Relaxed structures from a DFT study of an O vacancy near the interface of amorphous Al2O3 on bixbyite In2O3(001)

They can include metastable forms and reference structures, such as a clean host or a free molecule. Learned potentials proposed many of the starting structures, and made any amorphous part.

A reaction's end (Al44H2In48O137), relaxed in r2SCAN:
231
Lattice="10.1571 0 0 0 10.1571 0 0 0 26.5713" pbc="T T T"
O 6.589 4.021 0.085
O 1.969 4.53 0.184
O 3.873 9.409 0.325
In 2.643 7.705 0.895
In 0.098 4.941 0.999
In 0.195 9.783 1.038
In 7.888 2.669 1.121
In 5.286 5.37 1.135
In 7.585 7.711 1.106
In 5.272 0.527 1.248
In 2.729 2.797 1.167
O 9.313 1.201 2.09
O 1.183 6.397 2.112
O 6.304 9.062 2.115
O 4.222 3.986 2.222
O 3.981 6.734 2.252
O 9.049 8.622 2.437
O 1.699 9.113 2.366
O 8.768 4.12 2.453
O 6.751 6.275 2.457
O 3.668 1.313 2.559
O 6.506 1.715 2.615
O 1.402 3.595 2.622
In 7.822 0.099 3.312
In 2.656 5.208 3.286
In 10.008 2.647 3.617
In 0.46 7.72 3.61
In 5.488 7.68 3.578
In 4.938 2.656 3.756
In 2.608 0.118 3.917
In 7.798 5.238 3.994
O 3.924 8.642 4.645
O 1.367 1.671 4.808
O 9.086 6.816 4.792
O 6.757 9.166 4.829
O 8.725 1.282 4.88
O 6.477 3.659 4.865
O 3.667 4.099 4.904
O 1.719 6.315 4.857
O 9.292 4.067 5.173
O 6.308 6.437 5.216
O 1.217 9.081 5.176
O 4.2 1.327 5.366
In 5.091 9.73 6.066
In 0.136 0.46 6.2
In 2.652 2.699 6.219
In 7.945 2.853 6.201
In 5.215 4.9 6.236
In 0.159 5.6 6.217
In 2.616 7.73 6.197
In 7.751 7.791 6.196
H 5.517 1.745 6.716
H 6.063 1.534 7.206
O 1.243 4.038 7.217
O 4.108 6.449 7.202
O 9.188 9.097 7.22
O 8.693 6.352 7.541
O 3.581 9.177 7.515
O 1.654 1.278 7.576
O 9.006 1.714 7.639
O 6.771 4.013 7.616
O 6.377 8.973 7.606
O 4.003 3.668 7.687
O 1.322 6.8 7.66
In 7.843 0.122 8.509
In 2.662 5.256 8.461
In 0.477 2.71 8.78
In 4.854 7.824 8.758
In 9.961 7.763 8.797
In 5.437 2.943 9.03
In 2.636 0.17 9.099
In 7.77 5.274 9.106
O 6.711 1.369 9.78
O 6.425 6.888 9.827
O 9.104 3.677 9.877
O 1.319 8.765 9.911
O 3.96 1.762 9.977
O 1.698 4.139 10.012
O 3.637 6.402 9.983
O 8.741 9.214 10.021
O 4.068 9.18 10.301
O 1.224 1.376 10.368
O 6.407 4.169 10.425
O 9.185 6.445 10.354
In 5.16 0.536 11.332
In 7.819 2.73 11.297
In 0.14 4.904 11.333
In 5.235 5.698 11.337
In 2.669 7.841 11.316
In 7.734 7.802 11.334
In 2.63 2.694 11.399
In 0.136 10.01 11.363
O 4.125 4.071 12.174
O 6.275 9.164 12.239
O 9.176 1.398 12.401
O 1.232 6.455 12.365
O 6.41 1.832 12.574
O 8.759 4.146 12.68
O 6.799 6.408 12.657
O 4.017 6.927 12.724
O 9.098 8.788 12.703
O 1.691 9.214 12.692
O 1.355 3.68 12.81
O 3.615 1.338 12.877
In 7.664 0.162 13.441
In 2.729 5.303 13.412
In 4.936 2.797 13.828
In 0.414 7.753 13.845
In 9.983 2.763 13.969
In 5.499 7.786 13.977
In 7.887 5.346 14.194
In 2.549 0.109 14.307
O 3.892 4.343 14.841
O 8.934 7.004 14.935
O 6.973 8.998 14.896
O 4.147 9.098 15.043
O 1.072 1.462 15.132
O 6.728 3.608 15.073
O 8.685 1.157 15.214
O 5.812 1.294 15.161
O 6.112 6.19 15.293
O 2.115 6.331 15.258
O 9.359 4.195 15.406
O 1.113 8.953 15.466
Al 7.26 2.042 15.788
Al 7.996 8.115 15.955
Al 4.774 0.231 16.076
Al 10.14 0.214 16.123
Al 6.002 4.75 16.249
O 3.355 1.246 16.329
Al 3.1 4.996 16.308
O 1.647 3.939 16.468
Al 1.729 7.377 16.68
Al 1.909 2.148 16.784
Al 0.091 4.819 16.782
O 9.127 9.094 16.937
O 4.636 4.104 17.168
O 0.195 6.547 17.27
O 7.463 4.899 17.377
O 7.04 7.654 17.355
O 5.65 10.005 17.521
O 0.607 1.129 17.567
O 7.328 2.116 17.55
O 3.049 6.271 17.599
O 1.444 8.593 18.007
Al 9.848 8.136 18.348
Al 8.02 3.52 18.422
O 9.791 3.996 18.394
Al 7.456 6.329 18.387
O 2.415 2.825 18.542
Al 5.867 8.45 18.473
Al 4.142 3.23 18.606
Al 6.535 0.882 18.708
O 4.189 8.239 18.954
O 5.935 6.505 19.228
Al 0.728 0.717 19.299
Al 3.807 6.427 19.303
Al 2.582 8.769 19.316
O 5.003 1.831 19.384
O 8.768 6.973 19.423
Al 1.089 3.596 19.492
O 6.826 9.436 19.571
O 9.732 9.519 19.637
O 6.901 3.931 19.701
O 4.199 4.589 19.715
O 2.425 0.293 19.791
O 7.704 1.464 20.023
O 2.194 7.255 20.113
O 0.269 2.183 20.219
O 1.816 4.723 20.645
Al 5.898 5.287 20.601
Al 8.214 9.871 20.662
Al 3.938 1.012 20.775
Al 6.497 2.573 20.91
O 4.383 6.355 21.197
Al 8.5 6.829 21.232
Al 1.552 6.318 21.448
O 3.097 2.432 21.532
Al 3.626 4.224 21.499
O 5.558 1.21 21.727
Al 9.318 2.29 21.652
O 7.255 5.722 21.68
O 5.442 3.929 21.778
O 7.851 8.408 21.788
O 3.735 9.485 21.764
O 9.995 6.169 21.94
O 9.142 0.551 22.038
O 7.789 2.993 22.074
Al 4.001 7.728 22.216
O 0.225 3.395 22.587
O 2.354 7.307 22.74
O 1.472 0.933 22.938
Al 1.909 2.804 22.927
Al 6.906 4.225 23.071
O 2.821 4.466 23.082
Al 2.921 10.139 23.183
Al 6.927 8.299 23.346
Al 10.148 0.045 23.396
Al 9.939 4.98 23.361
Al 5.714 1.169 23.474
O 5.208 7.76 23.518
O 0.102 8.532 23.909
O 6.886 10.016 23.985
O 4.09 0.902 24.113
O 6.162 2.716 24.145
O 8.411 4.678 24.115
O 6.094 5.384 24.133
O 7.943 7.352 24.4
O 0.873 5.835 24.482
Al 1.739 7.63 24.47
O 2.509 9.278 24.608
O 1.718 2.996 24.696
O 9.486 1.011 24.783
Al 4.854 6.373 24.885
Al 2.432 4.785 25.022
Al 7.478 5.765 25.244
O 3.141 6.75 25.315
Al 7.914 0.333 25.377
Al 9.44 7.743 25.361
Al 0.473 2.171 25.602
Al 5.343 3.211 25.618
O 4.227 4.589 25.574
Al 3.22 0.407 25.736
O 6.051 6.745 26.257
O 0.878 8.013 26.268
O 8.605 9.117 26.284
O 4.246 1.948 26.431
O 1.593 1.076 26.545
O 6.929 1.167 26.508
O 8.799 6.312 26.497
O 9.598 3.172 26.55

A reaction's end (Al44H2In48O137), relaxed in r2SCAN:
231
Lattice="10.1571 0 0 0 10.1571 0 0 0 26.5713" pbc="T T T"
O 6.578 4.032 0.118
O 1.974 4.538 0.188
O 3.892 9.425 0.323
In 2.669 7.732 0.919
In 0.111 4.954 1.019
In 7.902 2.68 1.131
In 7.604 7.727 1.136
In 0.225 9.799 1.061
In 5.29 0.544 1.246
In 2.734 2.811 1.168
In 5.323 5.413 1.187
O 9.327 1.217 2.064
O 1.205 6.42 2.122
O 6.321 9.082 2.128
O 4.219 4.02 2.21
O 4.008 6.779 2.308
O 1.736 9.139 2.4
O 3.672 1.334 2.517
O 8.786 4.134 2.469
O 6.773 6.314 2.505
O 9.082 8.631 2.456
O 6.526 1.721 2.62
O 1.407 3.621 2.631
In 7.842 0.1 3.321
In 2.671 5.233 3.295
In 10.032 2.656 3.64
In 0.493 7.743 3.638
In 4.938 2.678 3.732
In 5.52 7.75 3.664
In 2.689 0.145 3.962
In 7.805 5.222 4.028
O 8.849 1.239 4.811
O 1.407 1.703 4.823
O 6.464 3.681 4.807
O 9.111 6.803 4.798
O 4.017 8.733 4.762
O 3.678 4.138 4.893
O 1.733 6.332 4.868
O 6.782 9.184 4.853
O 9.229 4.013 5.232
O 6.332 6.43 5.241
O 1.266 9.098 5.186
O 4.15 1.355 5.252
In 0.204 0.482 6.212
In 2.711 2.711 6.226
In 7.838 2.666 6.158
In 5.232 4.886 6.236
In 0.149 5.572 6.213
In 2.676 7.749 6.194
In 7.752 7.793 6.196
In 5.192 10.005 6.26
H 6.869 1.128 6.618
O 1.254 4.041 7.205
O 4.122 6.44 7.191
O 9.215 9.097 7.171
O 8.689 6.338 7.541
O 3.583 9.132 7.548
O 1.746 1.29 7.58
O 9.15 1.712 7.644
O 6.774 3.965 7.554
O 1.319 6.8 7.635
O 6.416 8.84 7.636
O 3.98 3.732 7.682
H 4.952 1.181 7.782
In 7.83 0.157 8.399
In 2.663 5.265 8.442
In 4.858 7.802 8.743
In 0.512 2.71 8.769
In 5.444 2.687 8.814
In 9.955 7.763 8.764
In 2.713 0.19 9.098
In 7.738 5.208 9.063
O 6.796 1.291 9.848
O 6.412 6.822 9.811
O 9.103 3.67 9.862
O 1.331 8.768 9.881
O 8.731 9.203 9.94
O 1.695 4.146 10.006
O 3.625 6.398 9.971
O 3.957 1.767 10.077
O 6.328 4.061 10.294
O 9.173 6.427 10.318
O 4.095 9.166 10.313
O 1.23 1.372 10.356
In 7.78 2.715 11.249
In 5.177 0.538 11.342
In 0.123 4.897 11.31
In 5.237 5.623 11.28
In 2.675 7.841 11.296
In 7.722 7.788 11.271
In 0.123 9.998 11.302
In 2.624 2.696 11.411
O 4.117 4.069 12.194
O 6.285 9.147 12.222
O 1.227 6.449 12.342
O 9.174 1.384 12.37
O 6.413 1.827 12.595
O 8.738 4.127 12.646
O 6.795 6.379 12.605
O 9.093 8.77 12.641
O 4.023 6.911 12.689
O 1.682 9.212 12.668
O 1.341 3.686 12.8
O 3.606 1.338 12.907
In 7.678 0.149 13.413
In 2.732 5.31 13.404
In 4.928 2.788 13.838
In 0.405 7.76 13.809
In 9.966 2.75 13.94
In 5.504 7.776 13.935
In 7.881 5.339 14.161
In 2.541 0.097 14.3
O 3.896 4.352 14.841
O 8.931 7.004 14.897
O 6.977 8.992 14.868
O 4.15 9.084 15.021
O 1.059 1.46 15.116
O 6.723 3.604 15.063
O 8.675 1.154 15.193
O 5.796 1.293 15.172
O 2.112 6.328 15.248
O 6.127 6.191 15.266
O 9.357 4.196 15.373
O 1.1 8.949 15.444
Al 7.25 2.035 15.779
Al 7.991 8.104 15.934
Al 4.764 0.214 16.07
Al 10.131 0.214 16.109
Al 5.997 4.754 16.231
O 3.337 1.221 16.32
Al 3.092 4.994 16.304
O 1.64 3.934 16.452
Al 1.715 7.371 16.668
Al 1.902 2.143 16.771
Al 0.08 4.814 16.758
O 9.12 9.091 16.918
O 4.636 4.109 17.163
O 0.177 6.543 17.248
O 7.04 7.65 17.343
O 7.458 4.898 17.365
O 7.326 2.112 17.542
O 5.645 9.998 17.517
O 0.6 1.127 17.556
O 3.032 6.265 17.596
O 1.436 8.586 17.995
Al 9.838 8.141 18.337
Al 8.013 3.52 18.413
O 9.785 3.994 18.374
Al 7.459 6.327 18.379
O 2.413 2.829 18.529
Al 5.867 8.443 18.471
Al 4.14 3.235 18.602
Al 6.528 0.881 18.704
O 4.182 8.235 18.941
O 5.942 6.513 19.226
Al 0.723 0.724 19.292
Al 3.792 6.429 19.302
Al 2.575 8.771 19.305
O 4.997 1.833 19.378
O 8.769 6.976 19.418
Al 1.085 3.604 19.477
O 6.824 9.436 19.567
O 9.726 9.526 19.625
O 6.902 3.938 19.697
O 4.199 4.595 19.712
O 2.42 0.294 19.784
O 7.698 1.468 20.02
O 2.19 7.263 20.116
O 0.266 2.192 20.211
O 1.812 4.732 20.628
Al 5.9 5.299 20.601
Al 8.213 9.878 20.66
Al 3.938 1.017 20.774
Al 6.5 2.583 20.912
O 4.384 6.368 21.192
Al 8.505 6.837 21.231
O 3.097 2.439 21.529
Al 3.626 4.228 21.493
Al 1.562 6.321 21.456
O 5.56 1.224 21.73
Al 9.32 2.3 21.651
O 7.26 5.73 21.68
O 5.443 3.942 21.778
O 7.855 8.416 21.791
O 3.739 9.497 21.764
O 10.002 6.182 21.946
O 9.148 0.559 22.036
O 7.791 3.003 22.076
Al 4.008 7.738 22.22
O 0.224 3.407 22.585
O 2.363 7.319 22.749
O 1.476 0.945 22.939
Al 1.907 2.816 22.924
Al 6.913 4.24 23.078
O 2.805 4.486 23.064
Al 2.928 10.153 23.186
Al 10.151 0.058 23.401
Al 9.949 4.994 23.368
Al 6.932 8.313 23.354
Al 5.723 1.189 23.479
O 5.214 7.769 23.523
O 0.112 8.548 23.927
O 6.895 10.032 23.991
O 4.098 0.918 24.112
O 8.421 4.697 24.122
O 6.11 5.405 24.144
O 6.169 2.737 24.152
O 7.952 7.378 24.416
O 0.883 5.851 24.492
Al 1.752 7.648 24.483
O 2.516 9.297 24.614
O 1.718 3.012 24.693
O 9.491 1.025 24.788
Al 4.857 6.375 24.904
Al 2.431 4.794 25.026
Al 7.492 5.791 25.25
O 3.15 6.779 25.343
Al 7.922 0.344 25.388
Al 9.45 7.768 25.383
O 4.224 4.606 25.547
Al 0.475 2.188 25.608
Al 5.346 3.236 25.627
Al 3.232 0.428 25.739
O 6.06 6.755 26.277
O 0.89 8.041 26.293
O 8.613 9.134 26.306
O 4.252 1.968 26.425
O 1.601 1.095 26.548
O 6.935 1.187 26.509
O 9.602 3.2 26.55
O 8.809 6.331 26.514

A reaction's end (Al44In48O137), relaxed in r2SCAN:
229
Lattice="10.1571 0 0 0 10.1571 0 0 0 26.5713" pbc="T T T"
O 6.497 4.042 0.115
O 1.966 4.522 0.254
O 3.887 9.483 0.34
In 2.686 7.777 0.941
In 7.883 2.703 1.107
In 0.092 4.97 1.069
In 7.607 7.761 1.131
In 0.222 9.835 1.054
In 5.299 0.583 1.241
In 2.712 2.797 1.226
In 5.354 5.446 1.253
O 9.323 1.246 2.078
O 1.209 6.444 2.13
O 6.316 9.105 2.126
O 4.205 4.046 2.22
O 4.014 6.807 2.334
O 1.731 9.175 2.402
O 3.673 1.348 2.547
O 8.75 4.143 2.473
O 6.799 6.35 2.52
O 9.085 8.66 2.452
O 6.515 1.753 2.615
O 1.38 3.643 2.672
In 7.835 0.122 3.306
In 2.663 5.257 3.309
In 0.489 7.767 3.641
In 9.989 2.675 3.666
In 5.525 7.773 3.671
In 4.923 2.693 3.751
In 2.676 0.158 3.986
In 7.798 5.233 4.051
O 1.36 1.702 4.824
O 6.443 3.691 4.822
O 9.115 6.809 4.795
O 4.03 8.762 4.774
O 6.813 9.191 4.849
O 8.762 1.257 4.854
O 3.655 4.152 4.903
O 1.737 6.364 4.878
O 6.323 6.443 5.242
O 1.261 9.11 5.198
O 4.124 1.38 5.304
O 9.202 4.02 5.257
In 0.162 0.482 6.213
In 2.667 2.721 6.222
In 7.775 2.676 6.193
In 5.212 4.906 6.236
In 0.158 5.586 6.212
In 2.683 7.786 6.213
In 7.763 7.783 6.204
In 5.26 10.022 6.215
O 1.25 4.049 7.209
O 4.103 6.448 7.205
O 9.209 9.099 7.186
O 8.715 6.344 7.545
O 3.643 9.216 7.544
O 1.692 1.286 7.582
O 9.069 1.708 7.636
O 6.769 4.043 7.565
O 1.335 6.816 7.643
O 6.422 8.818 7.633
O 4.003 3.674 7.68
In 7.795 0.138 8.428
In 2.665 5.256 8.444
In 0.482 2.703 8.765
In 5.509 2.759 8.845
In 4.857 7.81 8.754
In 9.954 7.765 8.771
In 2.661 0.165 9.101
In 7.755 5.242 9.083
O 6.41 6.834 9.828
O 6.749 1.3 9.857
O 9.094 3.658 9.863
O 1.32 8.755 9.896
O 3.982 1.739 9.957
O 1.694 4.129 9.989
O 3.624 6.39 9.97
O 8.724 9.208 9.957
O 6.355 4.083 10.323
O 9.178 6.428 10.33
O 4.072 9.155 10.322
O 1.228 1.362 10.358
In 5.163 0.525 11.337
In 7.777 2.709 11.277
In 0.123 4.878 11.308
In 5.231 5.625 11.291
In 2.668 7.822 11.308
In 7.719 7.788 11.289
In 0.117 9.993 11.322
In 2.647 2.679 11.366
O 4.122 4.038 12.167
O 6.273 9.136 12.232
O 1.219 6.429 12.343
O 9.159 1.37 12.377
O 6.403 1.811 12.61
O 8.734 4.117 12.64
O 6.789 6.371 12.612
O 4.015 6.881 12.694
O 9.085 8.765 12.655
O 1.673 9.189 12.675
O 1.335 3.65 12.764
O 3.608 1.303 12.857
In 7.659 0.129 13.437
In 2.719 5.272 13.384
In 0.392 7.735 13.813
In 4.913 2.742 13.856
In 9.972 2.726 13.93
In 5.503 7.747 13.943
In 7.86 5.313 14.155
In 2.555 0.062 14.297
O 3.806 4.249 14.813
O 8.907 6.984 14.882
O 6.97 8.961 14.894
O 4.149 9.035 15.013
O 1.055 1.413 15.088
O 6.705 3.57 15.085
O 8.672 1.128 15.204
O 5.797 1.234 15.193
O 2.121 6.292 15.243
O 9.329 4.169 15.341
O 6.092 6.145 15.259
O 1.099 8.904 15.455
Al 7.242 2 15.788
Al 7.995 8.078 15.959
Al 4.776 0.134 16.093
Al 10.131 0.178 16.102
O 3.342 1.165 16.269
Al 6.024 4.739 16.263
Al 3.049 4.932 16.284
O 1.593 3.873 16.419
Al 1.912 2.093 16.729
Al 0.048 4.78 16.724
Al 1.673 7.315 16.666
O 9.131 9.067 16.934
O 4.626 4.09 17.12
O 0.113 6.512 17.204
O 7.462 4.873 17.393
O 7.061 7.599 17.363
O 0.627 1.082 17.537
O 7.296 2.059 17.553
O 2.856 6.13 17.633
O 5.579 9.893 17.584
O 1.465 8.51 18.028
O 9.761 3.938 18.32
Al 7.999 3.468 18.414
Al 7.591 6.316 18.405
Al 9.867 8.133 18.366
O 2.449 2.778 18.469
Al 4.169 3.198 18.561
Al 5.855 8.293 18.58
Al 6.513 0.809 18.716
O 4.143 7.999 18.982
Al 0.759 0.704 19.275
O 5.013 1.811 19.377
Al 1.094 3.59 19.355
Al 3.367 6.225 19.392
O 6.207 6.59 19.4
Al 2.6 8.718 19.357
O 8.902 6.95 19.453
O 6.819 9.403 19.604
O 9.744 9.533 19.615
O 6.931 3.908 19.72
O 4.286 4.565 19.657
O 2.461 0.271 19.766
O 7.721 1.445 20.032
O 0.305 2.192 20.171
O 1.879 4.875 20.263
O 2.108 7.322 20.298
Al 5.946 5.313 20.597
Al 8.238 9.833 20.661
Al 3.94 1.015 20.771
Al 6.496 2.566 20.913
O 4.295 6.266 21.215
Al 8.572 6.783 21.257
Al 3.695 4.246 21.422
O 3.109 2.48 21.51
Al 9.273 2.27 21.565
Al 1.665 6.168 21.639
O 5.546 1.223 21.731
O 7.313 5.676 21.735
O 5.453 3.944 21.788
O 7.904 8.371 21.799
O 3.747 9.499 21.77
O 9.175 0.539 22.017
O 10.056 6.118 22.003
O 7.767 2.95 22.101
Al 3.997 7.723 22.193
O 0.158 3.392 22.505
O 2.507 4.681 22.701
Al 1.838 2.859 22.814
O 1.5 0.975 22.936
O 2.406 7.357 22.86
Al 6.944 4.239 23.082
Al 2.943 0.001 23.199
Al 6.953 8.295 23.343
Al 0.014 0.081 23.396
Al 9.961 4.956 23.403
Al 5.743 1.191 23.476
O 5.228 7.745 23.488
O 0.118 8.576 23.947
O 6.913 10.025 23.977
O 4.12 0.927 24.118
O 6.175 2.736 24.16
O 8.438 4.67 24.168
O 6.13 5.396 24.165
O 7.958 7.373 24.433
Al 1.764 7.713 24.538
O 1.675 3.149 24.595
O 0.861 5.878 24.558
O 2.504 9.361 24.655
O 9.505 1.061 24.777
Al 4.84 6.368 24.885
Al 2.338 4.872 25.137
O 4.12 4.595 25.302
Al 7.496 5.792 25.263
Al 7.938 0.36 25.371
O 3.146 6.821 25.443
Al 9.457 7.774 25.388
Al 0.482 2.257 25.57
Al 5.283 3.283 25.571
Al 3.243 0.483 25.745
O 6.029 6.745 26.284
O 0.887 8.077 26.318
O 8.62 9.152 26.299
O 4.236 2.019 26.429
O 1.608 1.179 26.523
O 6.955 1.183 26.51
O 9.602 3.234 26.549
O 8.801 6.343 26.539

A reaction's end (Al44H2In48O137), relaxed in HSE06:
231
Lattice="10.1571 0 0 0 10.1571 0 0 0 26.5713" pbc="T T T"
O 6.523 3.964 0.154
O 1.951 4.493 0.176
O 3.862 9.423 0.343
In 2.647 7.713 0.904
In 0.098 4.927 1.007
In 7.88 2.656 1.133
In 7.597 7.715 1.117
In 0.195 9.791 1.054
In 2.733 2.796 1.185
In 5.307 5.371 1.167
In 5.272 0.524 1.256
O 9.312 1.2 2.105
O 1.183 6.387 2.115
O 6.307 9.056 2.118
O 4.211 3.996 2.237
O 3.986 6.734 2.255
O 9.052 8.627 2.448
O 1.693 9.112 2.374
O 8.768 4.114 2.459
O 6.764 6.285 2.468
O 3.671 1.314 2.575
O 6.5 1.698 2.629
O 1.404 3.593 2.633
In 7.822 0.099 3.324
In 2.654 5.206 3.295
In 10.013 2.645 3.625
In 0.463 7.714 3.612
In 5.495 7.685 3.584
In 4.939 2.657 3.764
In 2.608 0.114 3.922
In 7.804 5.236 4
O 3.931 8.648 4.65
O 1.376 1.666 4.815
O 9.092 6.809 4.794
O 6.76 9.162 4.834
O 8.737 1.284 4.885
O 6.483 3.662 4.867
O 3.673 4.095 4.914
O 1.721 6.317 4.859
O 9.295 4.068 5.177
O 6.312 6.436 5.216
O 1.223 9.079 5.176
O 4.216 1.331 5.379
In 5.092 9.728 6.07
In 0.143 0.458 6.203
In 2.659 2.697 6.227
In 7.952 2.857 6.202
In 5.219 4.902 6.239
In 0.164 5.598 6.221
In 2.618 7.729 6.2
In 7.758 7.789 6.196
H 5.524 1.752 6.703
H 6.07 1.543 7.195
O 1.251 4.037 7.221
O 4.109 6.449 7.205
O 9.191 9.097 7.219
O 8.699 6.354 7.542
O 3.585 9.172 7.518
O 1.655 1.28 7.583
O 9.005 1.713 7.637
O 6.775 4.014 7.614
O 6.378 8.982 7.604
O 4.009 3.675 7.696
O 1.325 6.796 7.659
In 7.848 0.122 8.508
In 2.666 5.258 8.464
In 0.478 2.714 8.782
In 4.854 7.826 8.759
In 9.967 7.765 8.794
In 5.444 2.943 9.027
In 2.638 0.172 9.102
In 7.774 5.277 9.104
O 6.715 1.375 9.77
O 6.424 6.888 9.825
O 9.106 3.681 9.882
O 1.322 8.768 9.913
O 3.968 1.767 9.983
O 1.696 4.146 10.012
O 3.639 6.41 9.984
O 8.748 9.216 10.012
O 9.188 6.448 10.35
O 4.067 9.185 10.301
O 1.232 1.381 10.367
O 6.406 4.173 10.417
In 5.165 0.542 11.325
In 7.818 2.741 11.298
In 0.145 4.912 11.332
In 5.236 5.7 11.333
In 2.673 7.846 11.317
In 7.734 7.807 11.324
In 2.636 2.704 11.396
In 0.138 10.018 11.354
O 4.126 4.081 12.18
O 6.287 9.178 12.225
O 9.172 1.404 12.397
O 1.237 6.458 12.38
O 6.41 1.835 12.567
O 6.799 6.415 12.646
O 8.766 4.153 12.675
O 4.021 6.928 12.72
O 9.098 8.799 12.684
O 1.689 9.221 12.684
O 1.359 3.687 12.805
O 3.616 1.348 12.875
In 7.668 0.165 13.433
In 2.738 5.306 13.419
In 4.935 2.792 13.824
In 0.402 7.771 13.829
In 9.99 2.765 13.959
In 5.508 7.786 13.966
In 7.888 5.345 14.186
In 2.552 0.107 14.3
O 3.904 4.342 14.843
O 8.933 7.004 14.911
O 6.981 8.992 14.878
O 4.162 9.112 15.013
O 1.065 1.452 15.117
O 6.729 3.609 15.07
O 8.681 1.155 15.208
O 5.814 1.304 15.162
O 6.128 6.19 15.282
O 2.132 6.312 15.272
O 9.36 4.187 15.393
O 1.115 8.944 15.451
Al 7.264 2.045 15.788
Al 7.993 8.104 15.943
Al 4.778 0.232 16.066
Al 10.145 0.203 16.111
Al 5.993 4.75 16.236
O 3.349 1.235 16.303
Al 3.097 4.984 16.312
O 1.645 3.924 16.462
Al 1.721 7.346 16.689
Al 1.911 2.134 16.774
Al 0.087 4.803 16.772
O 9.13 9.081 16.918
O 4.635 4.103 17.168
O 0.181 6.529 17.257
O 7.449 4.899 17.378
O 7.039 7.656 17.352
O 5.641 10.009 17.521
O 0.618 1.11 17.556
O 7.326 2.114 17.552
O 3.037 6.252 17.613
O 1.437 8.566 18.008
Al 9.838 8.132 18.337
Al 8.008 3.524 18.418
O 9.783 3.984 18.381
Al 7.451 6.331 18.385
O 2.417 2.816 18.533
Al 5.864 8.452 18.471
Al 4.14 3.232 18.607
Al 6.527 0.886 18.712
O 4.185 8.229 18.944
O 5.938 6.507 19.233
Al 0.728 0.708 19.289
Al 3.8 6.423 19.311
Al 2.578 8.756 19.314
O 4.997 1.831 19.388
O 8.766 6.972 19.417
Al 1.085 3.586 19.477
O 6.822 9.441 19.564
O 9.725 9.518 19.62
O 6.9 3.926 19.705
O 4.202 4.588 19.717
O 2.421 0.278 19.788
O 7.697 1.462 20.034
O 2.205 7.252 20.129
O 0.261 2.175 20.203
O 1.812 4.719 20.618
Al 5.898 5.289 20.605
Al 8.215 9.867 20.654
Al 3.93 1.011 20.78
Al 6.487 2.575 20.916
O 4.38 6.354 21.197
Al 8.505 6.827 21.228
O 3.088 2.43 21.528
Al 3.62 4.217 21.488
Al 1.57 6.299 21.461
Al 9.3 2.281 21.633
O 5.544 1.218 21.734
O 7.261 5.719 21.675
O 5.436 3.934 21.782
O 7.849 8.406 21.781
O 3.733 9.49 21.773
O 10.005 6.171 21.935
O 9.149 0.545 22.031
O 7.777 2.984 22.084
Al 3.999 7.728 22.218
O 0.205 3.394 22.562
O 2.36 7.307 22.75
O 1.472 0.934 22.939
Al 1.885 2.808 22.907
O 2.78 4.477 23.048
Al 6.909 4.225 23.078
Al 2.925 10.146 23.193
Al 6.92 8.315 23.339
Al 10.149 0.052 23.399
Al 9.948 4.982 23.352
Al 5.709 1.182 23.48
O 5.212 7.756 23.513
O 0.113 8.543 23.92
O 6.884 10.027 23.985
O 4.09 0.908 24.125
O 8.418 4.703 24.109
O 6.108 5.392 24.139
O 6.157 2.722 24.161
O 7.949 7.394 24.401
O 0.879 5.836 24.48
Al 1.749 7.634 24.48
O 2.514 9.286 24.616
O 1.689 3.004 24.673
O 9.481 1.014 24.784
Al 4.848 6.35 24.898
Al 2.412 4.774 25.017
Al 7.493 5.82 25.213
O 3.144 6.761 25.341
Al 7.913 0.333 25.381
Al 9.452 7.766 25.372
O 4.207 4.585 25.528
Al 0.465 2.18 25.607
Al 5.319 3.208 25.628
Al 3.213 0.414 25.747
O 6.058 6.721 26.265
O 0.886 8.025 26.28
O 8.615 9.128 26.299
O 4.229 1.946 26.444
O 6.931 1.147 26.524
O 8.8 6.328 26.492
O 1.582 1.087 26.552
O 9.581 3.168 26.56
